Relaxed structures from a DFT study of the reaction 2 Bi (top layer) → Bi2(g) + a dimer vacancy (desorption of a group V dimer) at the two atoms of one dimer (bare Bi and bare Bi) on clean Si(001)-2×1

They can include metastable forms and reference structures, such as a clean host or a free molecule. Learned potentials proposed many of the starting structures, and made any amorphous part.

A slab (Bi2H32Si110), relaxed in r2SCAN+rVV10 with the first 64 atoms held:
144
Lattice="15.3748 0 0 0 15.3748 0 0 0 22.5" pbc="T T F"
H 1.922 0.789 6
H 5.766 0.789 6
H 9.609 0.789 6
H 13.453 0.789 6
H 1.922 3.055 6
H 5.766 3.055 6
H 9.609 3.055 6
H 13.453 3.055 6
H 1.922 4.633 6
H 5.766 4.633 6
H 9.609 4.633 6
H 13.453 4.633 6
H 1.922 6.899 6
H 5.766 6.899 6
H 9.609 6.899 6
H 13.453 6.899 6
H 1.922 8.476 6
H 5.766 8.476 6
H 9.609 8.476 6
H 13.453 8.476 6
H 1.922 10.742 6
H 5.766 10.742 6
H 9.609 10.742 6
H 13.453 10.742 6
H 1.922 12.32 6
H 5.766 12.32 6
H 9.609 12.32 6
H 13.453 12.32 6
H 1.922 14.586 6
H 5.766 14.586 6
H 9.609 14.586 6
H 13.453 14.586 6
Si 1.922 1.922 6.968
Si 5.766 1.922 6.968
Si 9.609 1.922 6.968
Si 13.453 1.922 6.968
Si 1.922 5.766 6.968
Si 5.766 5.766 6.968
Si 9.609 5.766 6.968
Si 13.453 5.766 6.968
Si 1.922 9.609 6.968
Si 5.766 9.609 6.968
Si 9.609 9.609 6.968
Si 13.453 9.609 6.968
Si 1.922 13.453 6.968
Si 5.766 13.453 6.968
Si 9.609 13.453 6.968
Si 13.453 13.453 6.968
Si 0 1.922 8.327
Si 3.844 1.922 8.327
Si 7.687 1.922 8.327
Si 11.531 1.922 8.327
Si 0 5.766 8.327
Si 3.844 5.766 8.327
Si 7.687 5.766 8.327
Si 11.531 5.766 8.327
Si 0 9.609 8.327
Si 3.844 9.609 8.327
Si 7.687 9.609 8.327
Si 11.531 9.609 8.327
Si 0 13.453 8.327
Si 3.844 13.453 8.327
Si 7.687 13.453 8.327
Si 11.531 13.453 8.327
Si 3.908 0 9.678
Si 7.675 0 9.685
Si 11.601 0 9.678
Si 15.361 0 9.685
Si 3.861 3.842 9.682
Si 7.636 3.845 9.691
Si 11.541 3.843 9.69
Si 15.315 3.841 9.677
Si 3.908 7.687 9.684
Si 7.656 7.687 9.679
Si 11.586 7.687 9.682
Si 15.355 7.687 9.686
Si 3.861 11.533 9.682
Si 7.635 11.529 9.691
Si 11.541 11.531 9.689
Si 15.315 11.534 9.677
Si 1.956 0 10.94
Si 9.649 0 10.935
Si 1.892 3.842 10.937
Si 1.951 7.687 10.939
Si 9.622 7.687 10.927
Si 1.892 11.532 10.938
Si 9.585 3.864 10.975
Si 9.585 11.51 10.974
Si 5.792 0 11.134
Si 13.485 0 11.141
Si 5.737 3.84 11.135
Si 13.429 3.832 11.128
Si 13.473 7.688 11.14
Si 5.737 11.535 11.135
Si 13.429 11.543 11.128
Si 5.789 7.688 11.15
Si 1.922 1.922 12.266
Si 9.617 1.917 12.275
Si 1.921 5.764 12.264
Si 9.574 5.807 12.287
Si 1.921 9.61 12.265
Si 9.574 9.567 12.287
Si 1.922 13.452 12.266
Si 9.617 13.457 12.273
Si 5.761 1.917 12.542
Si 5.768 5.752 12.547
Si 13.466 5.75 12.53
Si 5.768 9.623 12.547
Si 13.465 9.625 12.53
Si 5.761 13.459 12.543
Si 13.452 1.919 12.552
Si 13.452 13.457 12.552
Si 11.424 5.767 13.749
Si 11.424 9.609 13.749
Si 3.737 1.815 13.802
Si 11.433 1.779 13.821
Si 0.107 2.028 13.802
Si 7.787 1.996 13.796
Si 0.107 5.652 13.802
Si 7.794 5.665 13.789
Si 3.74 5.87 13.795
Si 3.74 9.508 13.795
Si 0.107 9.722 13.801
Si 7.794 9.711 13.79
Si 0.107 13.345 13.802
Si 7.788 13.378 13.795
Si 3.737 13.562 13.803
Si 11.432 13.597 13.82
Si 0.992 -0.001 14.536
Si 8.694 0 14.542
Si 2.854 3.844 14.538
Si 10.497 3.775 14.514
Si 0.985 7.687 14.532
Si 2.852 11.533 14.536
Si 10.497 11.602 14.513
Si 8.283 3.825 15.207
Si 3.214 7.689 15.248
Si 8.285 11.551 15.209
Si 3.216 0.001 15.262
Si 10.918 0.001 15.308
Si 0.627 3.84 15.266
Si 0.628 11.534 15.265
Bi 7.986 7.688 15.542
Bi 11.064 7.688 15.599

A slab (H32Si110), relaxed in r2SCAN+rVV10 with the first 64 atoms held:
142
Lattice="15.3748 0 0 0 15.3748 0 0 0 22.5" pbc="T T F"
H 1.922 0.789 6
H 5.766 0.789 6
H 9.609 0.789 6
H 13.453 0.789 6
H 1.922 3.055 6
H 5.766 3.055 6
H 9.609 3.055 6
H 13.453 3.055 6
H 1.922 4.633 6
H 5.766 4.633 6
H 9.609 4.633 6
H 13.453 4.633 6
H 1.922 6.899 6
H 5.766 6.899 6
H 9.609 6.899 6
H 13.453 6.899 6
H 1.922 8.476 6
H 5.766 8.476 6
H 9.609 8.476 6
H 13.453 8.476 6
H 1.922 10.742 6
H 5.766 10.742 6
H 9.609 10.742 6
H 13.453 10.742 6
H 1.922 12.32 6
H 5.766 12.32 6
H 9.609 12.32 6
H 13.453 12.32 6
H 1.922 14.586 6
H 5.766 14.586 6
H 9.609 14.586 6
H 13.453 14.586 6
Si 1.922 1.922 6.968
Si 5.766 1.922 6.968
Si 9.609 1.922 6.968
Si 13.453 1.922 6.968
Si 1.922 5.766 6.968
Si 5.766 5.766 6.968
Si 9.609 5.766 6.968
Si 13.453 5.766 6.968
Si 1.922 9.609 6.968
Si 5.766 9.609 6.968
Si 9.609 9.609 6.968
Si 13.453 9.609 6.968
Si 1.922 13.453 6.968
Si 5.766 13.453 6.968
Si 9.609 13.453 6.968
Si 13.453 13.453 6.968
Si 0 1.922 8.327
Si 3.844 1.922 8.327
Si 7.687 1.922 8.327
Si 11.531 1.922 8.327
Si 0 5.766 8.327
Si 3.844 5.766 8.327
Si 7.687 5.766 8.327
Si 11.531 5.766 8.327
Si 0 9.609 8.327
Si 3.844 9.609 8.327
Si 7.687 9.609 8.327
Si 11.531 9.609 8.327
Si 0 13.453 8.327
Si 3.844 13.453 8.327
Si 7.687 13.453 8.327
Si 11.531 13.453 8.327
Si 3.862 7.687 9.641
Si 7.626 7.687 9.632
Si 11.614 7.688 9.64
Si 3.913 0 9.693
Si 7.688 0 9.706
Si 11.551 0 9.714
Si 15.334 0 9.705
Si 3.877 3.848 9.695
Si 15.313 3.849 9.683
Si 7.663 3.855 9.704
Si 11.534 3.855 9.695
Si 0.01 7.687 9.653
Si 3.877 11.526 9.695
Si 7.665 11.52 9.704
Si 11.535 11.52 9.696
Si 15.314 11.526 9.684
Si 9.616 7.687 10.792
Si 1.947 -0.001 10.938
Si 1.897 3.842 10.937
Si 1.948 7.687 10.94
Si 1.898 11.531 10.937
Si 9.616 0 11.043
Si 9.602 3.919 11.017
Si 5.725 7.687 11.049
Si 9.603 11.456 11.018
Si 13.418 3.865 11.138
Si 13.523 7.688 11.066
Si 13.419 11.51 11.138
Si 5.81 0 11.165
Si 13.437 0 11.18
Si 5.771 3.863 11.154
Si 5.772 11.511 11.154
Si 1.924 1.922 12.265
Si 9.609 1.985 12.337
Si 1.92 5.763 12.263
Si 9.61 5.918 12.262
Si 9.608 9.456 12.261
Si 1.92 9.61 12.263
Si 9.611 13.39 12.337
Si 1.924 13.452 12.264
Si 5.753 5.836 12.508
Si 13.462 5.825 12.511
Si 5.754 9.538 12.509
Si 13.462 9.551 12.509
Si 5.772 1.946 12.571
Si 13.448 1.96 12.569
Si 5.772 13.429 12.569
Si 13.448 13.414 12.571
Si 7.758 6.331 13.7
Si 11.462 6.334 13.704
Si 7.756 9.035 13.703
Si 11.459 9.053 13.701
Si 3.735 1.82 13.803
Si 0.111 2.039 13.804
Si 0.099 5.67 13.787
Si 3.742 5.892 13.792
Si 3.742 9.484 13.791
Si 0.098 9.704 13.788
Si 0.112 13.335 13.804
Si 3.736 13.557 13.803
Si 7.787 2.086 13.856
Si 11.433 2.092 13.854
Si 7.787 13.293 13.853
Si 11.433 13.278 13.858
Si 0.98 0 14.534
Si 2.861 3.859 14.524
Si 0.997 7.687 14.528
Si 2.861 11.517 14.523
Si 8.501 11.119 14.643
Si 10.729 -0.001 14.747
Si 8.486 4.254 14.668
Si 10.722 4.257 14.666
Si 10.736 11.122 14.699
Si 8.504 0.001 14.752
Si 3.209 0.001 15.256
Si 0.637 3.861 15.25
Si 3.215 7.688 15.267
Si 0.637 11.514 15.251

A slab (H32Si110), relaxed in r2SCAN+rVV10 with the first 64 atoms held:
142
Lattice="15.3748 0 0 0 15.3748 0 0 0 22.5" pbc="T T F"
H 1.922 0.789 6
H 5.766 0.789 6
H 9.609 0.789 6
H 13.453 0.789 6
H 1.922 3.055 6
H 5.766 3.055 6
H 9.609 3.055 6
H 13.453 3.055 6
H 1.922 4.633 6
H 5.766 4.633 6
H 9.609 4.633 6
H 13.453 4.633 6
H 1.922 6.899 6
H 5.766 6.899 6
H 9.609 6.899 6
H 13.453 6.899 6
H 1.922 8.476 6
H 5.766 8.476 6
H 9.609 8.476 6
H 13.453 8.476 6
H 1.922 10.742 6
H 5.766 10.742 6
H 9.609 10.742 6
H 13.453 10.742 6
H 1.922 12.32 6
H 5.766 12.32 6
H 9.609 12.32 6
H 13.453 12.32 6
H 1.922 14.586 6
H 5.766 14.586 6
H 9.609 14.586 6
H 13.453 14.586 6
Si 1.922 1.922 6.968
Si 5.766 1.922 6.968
Si 9.609 1.922 6.968
Si 13.453 1.922 6.968
Si 1.922 5.766 6.968
Si 5.766 5.766 6.968
Si 9.609 5.766 6.968
Si 13.453 5.766 6.968
Si 1.922 9.609 6.968
Si 5.766 9.609 6.968
Si 9.609 9.609 6.968
Si 13.453 9.609 6.968
Si 1.922 13.453 6.968
Si 5.766 13.453 6.968
Si 9.609 13.453 6.968
Si 13.453 13.453 6.968
Si 0 1.922 8.327
Si 3.844 1.922 8.327
Si 7.687 1.922 8.327
Si 11.531 1.922 8.327
Si 0 5.766 8.327
Si 3.844 5.766 8.327
Si 7.687 5.766 8.327
Si 11.531 5.766 8.327
Si 0 9.609 8.327
Si 3.844 9.609 8.327
Si 7.687 9.609 8.327
Si 11.531 9.609 8.327
Si 0 13.453 8.327
Si 3.844 13.453 8.327
Si 7.687 13.453 8.327
Si 11.531 13.453 8.327
Si 3.862 7.687 9.64
Si 7.625 7.687 9.632
Si 11.614 7.688 9.641
Si 3.912 -0.001 9.692
Si 7.687 0 9.707
Si 11.551 -0.001 9.715
Si 15.334 0 9.703
Si 3.876 3.848 9.694
Si 15.314 3.849 9.683
Si 7.662 3.856 9.704
Si 11.536 3.855 9.696
Si 0.011 7.688 9.652
Si 3.877 11.526 9.694
Si 7.665 11.519 9.706
Si 11.535 11.52 9.698
Si 15.314 11.526 9.683
Si 9.616 7.691 10.794
Si 1.946 0 10.939
Si 1.897 3.843 10.937
Si 1.948 7.688 10.94
Si 1.898 11.532 10.937
Si 9.602 3.92 11.017
Si 5.725 7.688 11.049
Si 9.603 11.463 11.024
Si 9.617 15.372 11.046
Si 13.42 3.864 11.138
Si 13.524 7.689 11.066
Si 13.421 11.512 11.137
Si 5.769 3.862 11.153
Si 5.77 11.512 11.153
Si 5.808 15.373 11.163
Si 13.439 15.373 11.178
Si 1.924 1.923 12.266
Si 9.611 1.987 12.333
Si 1.921 5.764 12.261
Si 9.609 5.922 12.262
Si 9.606 9.457 12.264
Si 1.921 9.611 12.264
Si 9.611 13.394 12.347
Si 1.924 13.453 12.264
Si 5.752 5.835 12.506
Si 13.464 5.825 12.508
Si 5.754 9.54 12.507
Si 13.463 9.553 12.507
Si 5.772 1.943 12.567
Si 13.449 1.958 12.565
Si 5.773 13.428 12.569
Si 13.447 13.414 12.57
Si 7.757 6.32 13.699
Si 11.463 6.324 13.701
Si 7.756 9.046 13.702
Si 11.458 9.067 13.698
Si 3.737 1.819 13.803
Si 0.11 2.038 13.803
Si 7.79 2.07 13.843
Si 11.432 2.076 13.841
Si 0.099 5.67 13.786
Si 3.741 5.89 13.79
Si 3.743 9.484 13.792
Si 0.098 9.705 13.788
Si 0.111 13.335 13.803
Si 3.735 13.555 13.801
Si 7.784 13.293 13.856
Si 11.434 13.277 13.859
Si 0.98 -0.001 14.534
Si 2.864 3.857 14.525
Si 0.999 7.688 14.524
Si 2.865 11.516 14.527
Si 8.477 4.239 14.678
Si 10.733 4.243 14.677
Si 8.492 11.125 14.677
Si 10.755 11.127 14.755
Si 8.488 15.368 14.798
Si 10.748 15.365 14.794
Si 0.637 3.86 15.249
Si 0.638 11.515 15.249
Si 3.206 -0.001 15.254
Si 3.215 7.687 15.266

A slab (H32Si110), relaxed in r2SCAN+rVV10 with the first 64 atoms held:
142
Lattice="15.3748 0 0 0 15.3748 0 0 0 22.5" pbc="T T F"
H 1.922 0.789 6
H 5.766 0.789 6
H 9.609 0.789 6
H 13.453 0.789 6
H 1.922 3.055 6
H 5.766 3.055 6
H 9.609 3.055 6
H 13.453 3.055 6
H 1.922 4.633 6
H 5.766 4.633 6
H 9.609 4.633 6
H 13.453 4.633 6
H 1.922 6.899 6
H 5.766 6.899 6
H 9.609 6.899 6
H 13.453 6.899 6
H 1.922 8.476 6
H 5.766 8.476 6
H 9.609 8.476 6
H 13.453 8.476 6
H 1.922 10.742 6
H 5.766 10.742 6
H 9.609 10.742 6
H 13.453 10.742 6
H 1.922 12.32 6
H 5.766 12.32 6
H 9.609 12.32 6
H 13.453 12.32 6
H 1.922 14.586 6
H 5.766 14.586 6
H 9.609 14.586 6
H 13.453 14.586 6
Si 1.922 1.922 6.968
Si 5.766 1.922 6.968
Si 9.609 1.922 6.968
Si 13.453 1.922 6.968
Si 1.922 5.766 6.968
Si 5.766 5.766 6.968
Si 9.609 5.766 6.968
Si 13.453 5.766 6.968
Si 1.922 9.609 6.968
Si 5.766 9.609 6.968
Si 9.609 9.609 6.968
Si 13.453 9.609 6.968
Si 1.922 13.453 6.968
Si 5.766 13.453 6.968
Si 9.609 13.453 6.968
Si 13.453 13.453 6.968
Si 0 1.922 8.327
Si 3.844 1.922 8.327
Si 7.687 1.922 8.327
Si 11.531 1.922 8.327
Si 0 5.766 8.327
Si 3.844 5.766 8.327
Si 7.687 5.766 8.327
Si 11.531 5.766 8.327
Si 0 9.609 8.327
Si 3.844 9.609 8.327
Si 7.687 9.609 8.327
Si 11.531 9.609 8.327
Si 0 13.453 8.327
Si 3.844 13.453 8.327
Si 7.687 13.453 8.327
Si 11.531 13.453 8.327
Si 3.872 7.687 9.642
Si 7.643 7.688 9.641
Si 11.634 7.687 9.632
Si 3.916 0 9.696
Si 7.686 0 9.706
Si 11.554 0 9.712
Si 15.337 0 9.701
Si 3.873 3.849 9.693
Si 15.309 3.848 9.684
Si 7.653 3.855 9.701
Si 11.528 3.856 9.7
Si 0.018 7.687 9.653
Si 3.873 11.526 9.693
Si 7.654 11.52 9.701
Si 11.528 11.518 9.7
Si 15.31 11.526 9.684
Si 9.65 7.688 10.79
Si 1.948 0 10.939
Si 1.894 3.843 10.937
Si 1.956 7.688 10.94
Si 1.894 11.531 10.937
Si 9.618 0.001 11.038
Si 9.587 3.917 11.017
Si 9.587 11.458 11.017
Si 13.414 3.863 11.141
Si 5.734 7.688 11.054
Si 13.532 7.688 11.066
Si 13.414 11.511 11.141
Si 5.813 0 11.172
Si 13.443 0 11.173
Si 5.763 3.866 11.153
Si 5.763 11.51 11.152
Si 1.922 1.922 12.264
Si 9.601 1.982 12.335
Si 1.921 5.764 12.263
Si 9.605 5.921 12.261
Si 9.604 9.454 12.261
Si 1.92 9.611 12.263
Si 9.6 13.395 12.334
Si 1.922 13.453 12.264
Si 5.758 5.837 12.512
Si 13.463 5.824 12.51
Si 5.758 9.54 12.512
Si 13.461 9.551 12.51
Si 5.773 1.952 12.571
Si 13.445 1.954 12.568
Si 5.775 13.422 12.572
Si 13.445 13.421 12.568
Si 7.763 6.321 13.71
Si 11.461 6.325 13.705
Si 11.46 9.046 13.707
Si 7.762 9.064 13.712
Si 3.735 1.822 13.801
Si 0.109 2.038 13.803
Si 11.426 2.044 13.849
Si 0.099 5.669 13.788
Si 3.743 5.891 13.791
Si 3.743 9.487 13.791
Si 0.097 9.704 13.788
Si 0.109 13.335 13.803
Si 11.424 13.329 13.846
Si 3.736 13.554 13.801
Si 7.785 2.132 13.858
Si 7.786 13.233 13.858
Si 0.982 0 14.531
Si 2.861 3.86 14.526
Si 10.642 4.24 14.54
Si 0.996 7.687 14.528
Si 10.629 11.131 14.531
Si 2.861 11.517 14.527
Si 8.519 15.371 14.652
Si 10.741 15.373 14.849
Si 8.412 4.263 14.851
Si 8.401 11.112 14.885
Si 3.207 0.001 15.252
Si 0.635 3.859 15.251
Si 3.213 7.689 15.262
Si 0.634 11.514 15.25

A slab (H32Si110), relaxed in r2SCAN+rVV10 with the first 64 atoms held:
142
Lattice="15.3748 0 0 0 15.3748 0 0 0 22.5" pbc="T T F"
H 1.922 0.789 6
H 5.766 0.789 6
H 9.609 0.789 6
H 13.453 0.789 6
H 1.922 3.055 6
H 5.766 3.055 6
H 9.609 3.055 6
H 13.453 3.055 6
H 1.922 4.633 6
H 5.766 4.633 6
H 9.609 4.633 6
H 13.453 4.633 6
H 1.922 6.899 6
H 5.766 6.899 6
H 9.609 6.899 6
H 13.453 6.899 6
H 1.922 8.476 6
H 5.766 8.476 6
H 9.609 8.476 6
H 13.453 8.476 6
H 1.922 10.742 6
H 5.766 10.742 6
H 9.609 10.742 6
H 13.453 10.742 6
H 1.922 12.32 6
H 5.766 12.32 6
H 9.609 12.32 6
H 13.453 12.32 6
H 1.922 14.586 6
H 5.766 14.586 6
H 9.609 14.586 6
H 13.453 14.586 6
Si 1.922 1.922 6.968
Si 5.766 1.922 6.968
Si 9.609 1.922 6.968
Si 13.453 1.922 6.968
Si 1.922 5.766 6.968
Si 5.766 5.766 6.968
Si 9.609 5.766 6.968
Si 13.453 5.766 6.968
Si 1.922 9.609 6.968
Si 5.766 9.609 6.968
Si 9.609 9.609 6.968
Si 13.453 9.609 6.968
Si 1.922 13.453 6.968
Si 5.766 13.453 6.968
Si 9.609 13.453 6.968
Si 13.453 13.453 6.968
Si 0 1.922 8.327
Si 3.844 1.922 8.327
Si 7.687 1.922 8.327
Si 11.531 1.922 8.327
Si 0 5.766 8.327
Si 3.844 5.766 8.327
Si 7.687 5.766 8.327
Si 11.531 5.766 8.327
Si 0 9.609 8.327
Si 3.844 9.609 8.327
Si 7.687 9.609 8.327
Si 11.531 9.609 8.327
Si 0 13.453 8.327
Si 3.844 13.453 8.327
Si 7.687 13.453 8.327
Si 11.531 13.453 8.327
Si 3.866 7.687 9.641
Si 7.635 7.688 9.638
Si 11.623 7.688 9.638
Si 3.913 -0.001 9.692
Si 7.686 0 9.707
Si 11.553 0 9.714
Si 15.336 0 9.701
Si 3.875 3.849 9.693
Si 15.312 3.848 9.683
Si 7.659 3.854 9.703
Si 11.533 3.855 9.698
Si 0.014 7.688 9.653
Si 3.875 11.526 9.693
Si 7.659 11.52 9.703
Si 11.531 11.519 9.699
Si 15.312 11.526 9.683
Si 9.633 7.694 10.796
Si 1.947 -0.001 10.938
Si 1.896 3.842 10.936
Si 1.952 7.688 10.941
Si 1.896 11.532 10.936
Si 9.617 -0.001 11.043
Si 9.595 3.919 11.017
Si 9.594 11.465 11.022
Si 13.419 3.862 11.138
Si 5.729 7.688 11.051
Si 13.528 7.688 11.067
Si 13.418 11.511 11.138
Si 5.767 3.863 11.153
Si 5.766 11.512 11.152
Si 5.808 15.372 11.165
Si 13.443 15.373 11.174
Si 1.923 1.921 12.264
Si 9.607 1.986 12.335
Si 1.921 5.762 12.262
Si 9.607 5.923 12.26
Si 9.607 9.462 12.268
Si 1.92 9.612 12.263
Si 9.606 13.396 12.343
Si 1.923 13.452 12.264
Si 5.755 5.836 12.508
Si 13.467 5.821 12.507
Si 5.755 9.541 12.508
Si 13.463 9.553 12.508
Si 5.77 1.944 12.566
Si 13.449 1.954 12.565
Si 5.772 13.426 12.571
Si 13.449 13.417 12.567
Si 7.76 6.323 13.703
Si 11.462 6.306 13.699
Si 7.759 9.066 13.705
Si 11.463 9.054 13.705
Si 3.735 1.818 13.801
Si 0.111 2.038 13.802
Si 7.786 2.085 13.844
Si 11.432 2.054 13.845
Si 0.101 5.667 13.788
Si 3.742 5.889 13.79
Si 3.742 9.488 13.79
Si 0.098 9.707 13.789
Si 0.111 13.332 13.804
Si 3.734 13.556 13.802
Si 7.785 13.266 13.856
Si 11.434 13.306 13.851
Si 2.861 3.857 14.524
Si 0.994 7.687 14.526
Si 2.858 11.518 14.525
Si 0.983 15.373 14.531
Si 10.694 4.226 14.603
Si 10.669 11.133 14.591
Si 8.444 4.243 14.752
Si 8.415 11.125 14.834
Si 8.478 15.364 14.774
Si 10.745 15.367 14.839
Si 3.207 0 15.258
Si 0.635 3.858 15.255
Si 3.21 7.689 15.258
Si 0.632 11.514 15.26

A slab (H32Si110), relaxed in r2SCAN+rVV10 with the first 64 atoms held:
142
Lattice="15.3748 0 0 0 15.3748 0 0 0 22.5" pbc="T T F"
H 1.922 0.789 6
H 5.766 0.789 6
H 9.609 0.789 6
H 13.453 0.789 6
H 1.922 3.055 6
H 5.766 3.055 6
H 9.609 3.055 6
H 13.453 3.055 6
H 1.922 4.633 6
H 5.766 4.633 6
H 9.609 4.633 6
H 13.453 4.633 6
H 1.922 6.899 6
H 5.766 6.899 6
H 9.609 6.899 6
H 13.453 6.899 6
H 1.922 8.476 6
H 5.766 8.476 6
H 9.609 8.476 6
H 13.453 8.476 6
H 1.922 10.742 6
H 5.766 10.742 6
H 9.609 10.742 6
H 13.453 10.742 6
H 1.922 12.32 6
H 5.766 12.32 6
H 9.609 12.32 6
H 13.453 12.32 6
H 1.922 14.586 6
H 5.766 14.586 6
H 9.609 14.586 6
H 13.453 14.586 6
Si 1.922 1.922 6.968
Si 5.766 1.922 6.968
Si 9.609 1.922 6.968
Si 13.453 1.922 6.968
Si 1.922 5.766 6.968
Si 5.766 5.766 6.968
Si 9.609 5.766 6.968
Si 13.453 5.766 6.968
Si 1.922 9.609 6.968
Si 5.766 9.609 6.968
Si 9.609 9.609 6.968
Si 13.453 9.609 6.968
Si 1.922 13.453 6.968
Si 5.766 13.453 6.968
Si 9.609 13.453 6.968
Si 13.453 13.453 6.968
Si 0 1.922 8.327
Si 3.844 1.922 8.327
Si 7.687 1.922 8.327
Si 11.531 1.922 8.327
Si 0 5.766 8.327
Si 3.844 5.766 8.327
Si 7.687 5.766 8.327
Si 11.531 5.766 8.327
Si 0 9.609 8.327
Si 3.844 9.609 8.327
Si 7.687 9.609 8.327
Si 11.531 9.609 8.327
Si 0 13.453 8.327
Si 3.844 13.453 8.327
Si 7.687 13.453 8.327
Si 11.531 13.453 8.327
Si 7.586 7.687 9.633
Si 11.576 7.688 9.641
Si 15.347 7.687 9.642
Si 3.881 0 9.701
Si 7.663 0 9.712
Si 11.532 0 9.706
Si 15.302 0 9.696
Si 3.909 3.848 9.684
Si 15.346 3.849 9.693
Si 7.69 3.856 9.7
Si 11.564 3.855 9.701
Si 3.826 7.687 9.653
Si 3.91 11.526 9.684
Si 7.691 11.518 9.7
Si 11.565 11.519 9.701
Si 15.346 11.526 9.693
Si 9.571 7.688 10.791
Si 1.896 0 10.938
Si 1.95 3.843 10.937
Si 1.888 7.687 10.94
Si 1.95 11.531 10.937
Si 9.6 0 11.038
Si 9.631 3.918 11.017
Si 9.632 11.458 11.017
Si 5.805 3.863 11.141
Si 5.688 7.687 11.066
Si 13.484 7.687 11.054
Si 5.805 11.512 11.141
Si 5.775 0 11.173
Si 13.405 0 11.171
Si 13.455 3.865 11.152
Si 13.456 11.51 11.152
Si 1.922 1.922 12.264
Si 9.615 1.982 12.334
Si 1.924 5.764 12.263
Si 9.613 5.921 12.261
Si 9.612 9.455 12.261
Si 1.923 9.611 12.263
Si 9.616 13.393 12.333
Si 1.922 13.452 12.264
Si 5.757 5.823 12.51
Si 13.461 5.835 12.512
Si 13.462 9.54 12.512
Si 5.757 9.551 12.51
Si 5.774 1.953 12.569
Si 13.444 1.952 12.571
Si 5.774 13.421 12.568
Si 13.444 13.422 12.572
Si 7.759 6.323 13.706
Si 11.457 6.313 13.711
Si 7.757 9.049 13.707
Si 11.455 9.065 13.71
Si 0.108 1.82 13.801
Si 3.735 2.04 13.803
Si 3.747 5.671 13.788
Si 0.101 5.889 13.791
Si 0.102 9.485 13.792
Si 3.746 9.706 13.787
Si 3.735 13.337 13.803
Si 7.794 13.335 13.848
Si 0.108 13.552 13.801
Si 7.794 2.039 13.851
Si 11.432 2.134 13.857
Si 11.432 13.239 13.857
Si 2.863 0.001 14.532
Si 0.984 3.858 14.525
Si 8.57 4.235 14.546
Si 2.848 7.688 14.528
Si 8.576 11.137 14.538
Si 0.984 11.515 14.527
Si 10.685 15.373 14.644
Si 8.464 -0.001 14.874
Si 10.8 4.26 14.85
Si 10.805 11.115 14.862
Si 3.21 11.516 15.25
Si 0.636 -0.001 15.251
Si 3.211 3.861 15.251
Si 0.631 7.686 15.263

A slab (H32Si110), relaxed in r2SCAN+rVV10 with the first 64 atoms held:
142
Lattice="15.3748 0 0 0 15.3748 0 0 0 22.5" pbc="T T F"
H 1.922 0.789 6
H 5.766 0.789 6
H 9.609 0.789 6
H 13.453 0.789 6
H 1.922 3.055 6
H 5.766 3.055 6
H 9.609 3.055 6
H 13.453 3.055 6
H 1.922 4.633 6
H 5.766 4.633 6
H 9.609 4.633 6
H 13.453 4.633 6
H 1.922 6.899 6
H 5.766 6.899 6
H 9.609 6.899 6
H 13.453 6.899 6
H 1.922 8.476 6
H 5.766 8.476 6
H 9.609 8.476 6
H 13.453 8.476 6
H 1.922 10.742 6
H 5.766 10.742 6
H 9.609 10.742 6
H 13.453 10.742 6
H 1.922 12.32 6
H 5.766 12.32 6
H 9.609 12.32 6
H 13.453 12.32 6
H 1.922 14.586 6
H 5.766 14.586 6
H 9.609 14.586 6
H 13.453 14.586 6
Si 1.922 1.922 6.968
Si 5.766 1.922 6.968
Si 9.609 1.922 6.968
Si 13.453 1.922 6.968
Si 1.922 5.766 6.968
Si 5.766 5.766 6.968
Si 9.609 5.766 6.968
Si 13.453 5.766 6.968
Si 1.922 9.609 6.968
Si 5.766 9.609 6.968
Si 9.609 9.609 6.968
Si 13.453 9.609 6.968
Si 1.922 13.453 6.968
Si 5.766 13.453 6.968
Si 9.609 13.453 6.968
Si 13.453 13.453 6.968
Si 0 1.922 8.327
Si 3.844 1.922 8.327
Si 7.687 1.922 8.327
Si 11.531 1.922 8.327
Si 0 5.766 8.327
Si 3.844 5.766 8.327
Si 7.687 5.766 8.327
Si 11.531 5.766 8.327
Si 0 9.609 8.327
Si 3.844 9.609 8.327
Si 7.687 9.609 8.327
Si 11.531 9.609 8.327
Si 0 13.453 8.327
Si 3.844 13.453 8.327
Si 7.687 13.453 8.327
Si 11.531 13.453 8.327
Si 7.596 7.687 9.638
Si 11.584 7.688 9.638
Si 15.352 7.688 9.641
Si 3.882 -0.001 9.702
Si 7.665 0 9.714
Si 11.532 0 9.707
Si 15.305 0 9.693
Si 3.906 3.848 9.683
Si 15.343 3.849 9.693
Si 7.686 3.856 9.698
Si 11.56 3.855 9.702
Si 3.83 7.687 9.653
Si 3.907 11.526 9.682
Si 7.688 11.519 9.699
Si 11.56 11.52 9.704
Si 15.344 11.526 9.693
Si 9.586 7.692 10.796
Si 1.896 0 10.939
Si 1.948 3.843 10.937
Si 1.892 7.688 10.941
Si 1.948 11.532 10.936
Si 9.623 3.918 11.017
Si 9.624 11.465 11.022
Si 9.601 15.373 11.043
Si 5.8 3.862 11.138
Si 5.691 7.688 11.066
Si 13.49 7.688 11.051
Si 5.801 11.512 11.137
Si 5.776 -0.002 11.174
Si 13.452 3.863 11.152
Si 13.453 11.512 11.153
Si 13.41 15.372 11.166
Si 1.921 1.922 12.264
Si 9.612 1.985 12.333
Si 1.923 5.763 12.262
Si 9.612 5.921 12.262
Si 9.61 9.46 12.266
Si 1.923 9.612 12.263
Si 9.613 13.395 12.344
Si 1.921 13.452 12.264
Si 5.753 5.822 12.506
Si 13.464 5.836 12.508
Si 13.463 9.54 12.508
Si 5.754 9.554 12.508
Si 13.447 1.945 12.566
Si 5.77 1.954 12.565
Si 5.77 13.417 12.566
Si 13.445 13.426 12.571
Si 7.757 6.309 13.7
Si 11.461 6.324 13.704
Si 7.754 9.057 13.703
Si 11.457 9.065 13.703
Si 0.108 1.819 13.801
Si 3.733 2.04 13.802
Si 7.788 2.053 13.844
Si 11.432 2.09 13.842
Si 3.745 5.67 13.787
Si 0.101 5.888 13.789
Si 0.101 9.487 13.79
Si 3.744 9.708 13.788
Si 3.733 13.334 13.803
Si 0.109 13.552 13.801
Si 7.785 13.307 13.852
Si 11.433 13.266 13.857
Si 2.866 -0.001 14.532
Si 0.983 3.857 14.524
Si 2.851 7.689 14.526
Si 0.986 11.515 14.526
Si 8.524 4.227 14.601
Si 8.545 11.135 14.596
Si 10.776 4.246 14.757
Si 10.8 11.125 14.83
Si 8.471 15.368 14.843
Si 10.736 15.367 14.766
Si 0.641 15.373 15.247
Si 3.209 3.86 15.251
Si 0.634 7.687 15.256
Si 3.211 11.515 15.257
